Relaxed point defects in Pd15ZnBi4 (P4/mmm)

Each is one defect in a periodic cell, named by the atoms that it adds and removes. Nearby atoms may have rearranged, and its site needn't be the most stable one. Unless it was free, the lattice is the bulk crystal's, which may come from another functional.

One interstitial H atom (Bi16HPd60Zn4), relaxed in r2SCAN with the lattice free:
81
Lattice="8.1627 0 0 8.1628 8.1627 0 -20.4069 -20.4069 20.0743" pbc="T T T"
Pd 4.086 -0.004 0.019
Zn 6.135 2.044 0.002
Zn 10.2 2.044 0.002
Pd 4.086 4.077 0.002
Zn 6.135 6.11 0.002
Zn 10.2 6.11 0.002
Pd 8.168 8.158 0.002
Pd 2.042 -0.004 1.821
Pd 6.131 -0.004 1.821
Pd 4.086 2.04 1.821
Pd 8.168 2.037 1.815
Pd 6.128 4.077 1.815
Pd 10.208 4.077 1.815
Pd 8.168 6.117 1.815
Pd 12.249 6.114 1.821
Bi -2.036 -2.045 3.757
Bi 2.046 -2.045 3.757
Bi 2.046 2.036 3.757
Bi 6.127 2.036 3.757
Pd 4.086 -0.004 3.949
Pd 8.168 4.077 3.948
Pd 0.005 -0.004 3.952
Pd 4.086 4.077 3.952
Pd -2.035 -4.086 5.935
Pd 2.045 -4.086 5.935
Pd 0.005 -2.045 5.935
Pd 4.086 -2.045 5.936
Pd 2.046 -0.004 5.936
Pd 6.127 -0.004 5.936
Pd 4.086 2.036 5.936
Pd 8.168 2.037 5.935
Bi -6.117 -6.126 7.951
Bi -2.036 -6.126 7.951
Pd -4.076 -4.086 7.999
Pd 0.005 -4.086 8
Bi -2.036 -2.045 7.951
Bi 2.046 -2.045 7.951
Pd 0.005 -0.004 7.999
Pd 4.086 -0.004 7.999
Pd -6.119 -8.167 10.032
Pd -2.034 -8.167 10.032
Pd -4.076 -6.125 10.032
Pd 0.005 -6.126 10.036
Pd -2.035 -4.086 10.036
Pd 2.045 -4.086 10.036
Pd 0.005 -2.046 10.036
Pd 4.086 -2.047 10.032
Pd -12.239 -12.249 12.073
Pd -8.158 -12.249 12.082
Bi -10.196 -10.21 12.109
Bi -6.119 -10.21 12.109
Pd -8.158 -8.167 12.073
Pd -4.076 -8.167 12.062
Bi -6.119 -6.124 12.109
Bi -2.033 -6.124 12.109
Pd -12.239 -14.288 14.121
Pd -8.158 -14.287 14.142
Pd -10.197 -12.249 14.142
Pd -6.119 -12.249 14.142
Pd -8.158 -10.21 14.142
Pd -4.076 -10.209 14.121
Pd -6.119 -8.167 14.121
Pd -2.034 -8.167 14.121
Pd -16.321 -16.33 16.125
Pd -12.239 -16.33 16.116
Pd -12.239 -12.249 16.125
Pd -8.158 -12.249 16.138
Bi -14.261 -14.308 16.291
Bi -10.217 -14.308 16.291
Bi -6.098 -10.189 16.291
Bi -2.054 -10.189 16.291
H -8.158 -12.249 18.236
Pd -16.321 -18.355 18.251
Pd -12.239 -18.371 18.257
Pd -14.28 -16.33 18.257
Pd -10.199 -16.33 18.257
Pd -12.239 -14.289 18.257
Pd -8.158 -14.304 18.251
Pd -10.214 -12.249 18.251
Pd -6.102 -12.249 18.251
Pd -12.239 -16.33 20.071
